Relaxed point defects in Fe3Co (Fm-3m)

Each is one defect in a periodic cell, named by the atoms that it adds and removes. Nearby atoms may have rearranged, and its site needn't be the most stable one. Unless it was free, the lattice is the bulk crystal's, which may come from another functional.

One interstitial H atom (Co8Fe24H, net moment 77.9 μB), relaxed in r2SCAN with the lattice free:
33
Lattice="-5.6957 -5.6902 0 -5.6925 5.6871 0 0.0016 5.6886 -5.6947" pbc="T T T"
Fe -7.124 1.438 -4.276
Fe -4.27 1.445 -4.271
Fe -7.107 4.278 -4.275
Fe -4.268 4.28 -4.285
Fe -1.424 4.28 -4.276
Fe -7.104 7.127 -4.275
Fe -4.267 7.119 -4.278
Fe -9.968 4.244 -4.215
Fe -8.54 0.01 -2.856
Co -5.694 0.014 -2.851
Fe -2.846 0.012 -2.852
Fe -5.693 2.853 -2.862
Co -2.841 2.853 -2.861
Co -5.693 5.702 -2.857
Fe -5.694 -2.836 -2.845
Co -8.535 2.851 -2.846
Fe -4.274 4.245 -1.493
Fe -7.109 -1.411 -1.433
Fe -4.269 -1.409 -1.423
Fe -9.964 1.444 -1.437
Fe -7.105 1.439 -1.433
Fe -4.269 1.431 -1.43
Fe -1.43 1.44 -1.432
Fe -7.118 4.278 -1.432
Fe -8.543 -2.832 -0.007
Co -5.695 -2.831 -0.007
Fe -2.846 -2.828 -0.007
H -9.942 -0.655 -0.007
Co -8.472 0.043 -0.007
Fe -5.686 0.012 -0.007
Co -2.849 0.014 -0.007
Fe -0.043 0.033 -0.007
Co -5.696 2.849 -0.007

One interstitial N atom (Co16Fe48N, net moment 157.8 μB), relaxed in r2SCAN with the lattice free:
65
Lattice="5.7622 -5.6776 -5.6776 5.7622 5.6776 5.6776 5.7622 -5.679 5.679" pbc="T T T"
Co 5.765 -5.67 -2.853
Fe 5.765 -2.863 -2.848
Fe 10.058 -7.096 -1.421
Fe 7.205 -4.265 -1.418
Fe 1.472 -1.434 -1.416
Fe 4.345 -1.443 -1.416
Fe 7.184 -1.443 -1.416
Fe 10.058 -1.434 -1.416
Fe 5.765 -5.668 0.011
Co 8.646 -5.685 0.002
Co 5.765 -2.86 0.016
Fe 8.646 -2.843 0.003
Co 2.947 -0.032 0.026
Fe 5.765 -0.025 0.019
Co 8.583 -0.032 0.026
Fe 7.192 -7.086 1.44
Fe 10.1 -7.123 1.403
Fe 7.234 -4.262 1.413
Fe 10.108 -4.263 1.404
Fe 12.947 -4.263 1.404
Fe 4.337 -1.453 1.447
Fe 7.192 -1.453 1.447
Fe 1.43 -1.399 1.393
Fe 10.1 -1.399 1.393
Fe 1.472 1.409 1.428
Fe 4.345 1.41 1.437
Fe 7.184 1.41 1.437
Fe 10.058 1.41 1.428
Fe 8.707 -5.706 2.82
Co 11.527 -5.7 2.826
Fe 14.347 -5.706 2.82
Co 8.709 -2.821 2.815
Fe 11.527 -2.827 2.821
Co 14.345 -2.821 2.815
Fe 2.884 -0.009 2.837
Fe 8.646 -0.009 2.837
Co 2.884 2.832 2.839
Co 8.646 2.832 2.839
Co 5.765 -5.675 2.851
Fe 5.765 -2.903 2.897
Co 5.765 -0.022 2.854
Fe 5.765 2.842 2.857
N 5.765 -4.266 4.26
Fe 7.548 -4.266 4.26
Fe 10.145 -4.266 4.26
Fe 12.909 -4.266 4.26
Fe 15.507 -4.266 4.26
Fe 7.234 -1.419 4.256
Fe 10.108 -1.41 4.257
Fe 12.947 -1.41 4.257
Fe 4.325 1.412 4.259
Fe 7.205 1.412 4.259
Fe 10.087 1.412 4.259
Fe 5.765 -5.629 5.623
Co 5.765 -2.857 5.669
Fe 8.707 -2.826 5.7
Co 11.527 -2.832 5.694
Fe 14.347 -2.826 5.7
Fe 5.765 -0.017 5.662
Co 8.646 -0.008 5.679
Co 5.765 2.847 5.664
Fe 8.646 2.834 5.681
Fe 7.192 -1.446 7.08
Fe 10.1 -1.409 7.117
Fe 10.058 1.415 7.09

One interstitial C atom (CCo16Fe48, net moment 156.6 μB), relaxed in r2SCAN with the lattice free:
65
Lattice="5.7578 -5.6744 -5.6744 5.7578 5.6744 5.6744 5.7578 -5.6761 5.6762" pbc="T T T"
Co 5.76 -5.666 -2.853
Fe 5.76 -2.862 -2.848
Fe 10.054 -7.101 -1.42
Fe 7.2 -4.263 -1.418
Fe 1.467 -1.425 -1.415
Fe 4.342 -1.443 -1.416
Fe 7.179 -1.443 -1.416
Fe 10.054 -1.425 -1.415
Fe 5.76 -5.663 0.013
Co 8.639 -5.682 0.002
Co 5.76 -2.86 0.017
Fe 8.639 -2.843 0.003
Co 2.946 -0.032 0.026
Fe 5.76 -0.026 0.02
Co 8.575 -0.032 0.026
Fe 7.189 -7.082 1.44
Fe 10.09 -7.12 1.401
Fe 7.225 -4.26 1.42
Fe 10.1 -4.261 1.403
Fe 12.937 -4.261 1.403
Fe 4.332 -1.454 1.447
Fe 7.189 -1.453 1.447
Fe 1.431 -1.398 1.392
Fe 10.09 -1.398 1.392
Fe 1.467 1.409 1.419
Fe 4.342 1.41 1.437
Fe 7.179 1.41 1.437
Fe 10.054 1.409 1.419
Fe 8.703 -5.703 2.818
Co 11.518 -5.698 2.823
Fe 14.334 -5.703 2.818
Co 8.703 -2.819 2.813
Fe 11.518 -2.825 2.819
Co 14.333 -2.819 2.813
Fe 2.882 -0.009 2.837
Fe 8.639 -0.009 2.837
Co 2.882 2.831 2.838
Co 8.639 2.831 2.838
Co 5.76 -5.665 2.856
Fe 5.76 -2.9 2.894
Co 5.76 -0.024 2.854
Fe 5.76 2.842 2.856
C 5.76 -4.264 4.258
Fe 7.546 -4.264 4.258
Fe 10.141 -4.264 4.258
Fe 12.895 -4.264 4.258
Fe 15.491 -4.264 4.258
Fe 7.225 -1.426 4.254
Fe 10.1 -1.409 4.255
Fe 12.937 -1.409 4.255
Fe 4.321 1.412 4.257
Fe 7.2 1.412 4.257
Fe 10.079 1.412 4.257
Fe 5.76 -5.627 5.621
Co 5.76 -2.862 5.659
Fe 8.703 -2.824 5.697
Co 11.518 -2.829 5.692
Fe 14.334 -2.824 5.697
Fe 5.76 -0.019 5.657
Co 8.639 -0.008 5.676
Co 5.76 2.847 5.66
Fe 8.639 2.832 5.677
Fe 7.189 -1.446 7.076
Fe 10.09 -1.407 7.114
Fe 10.054 1.414 7.095
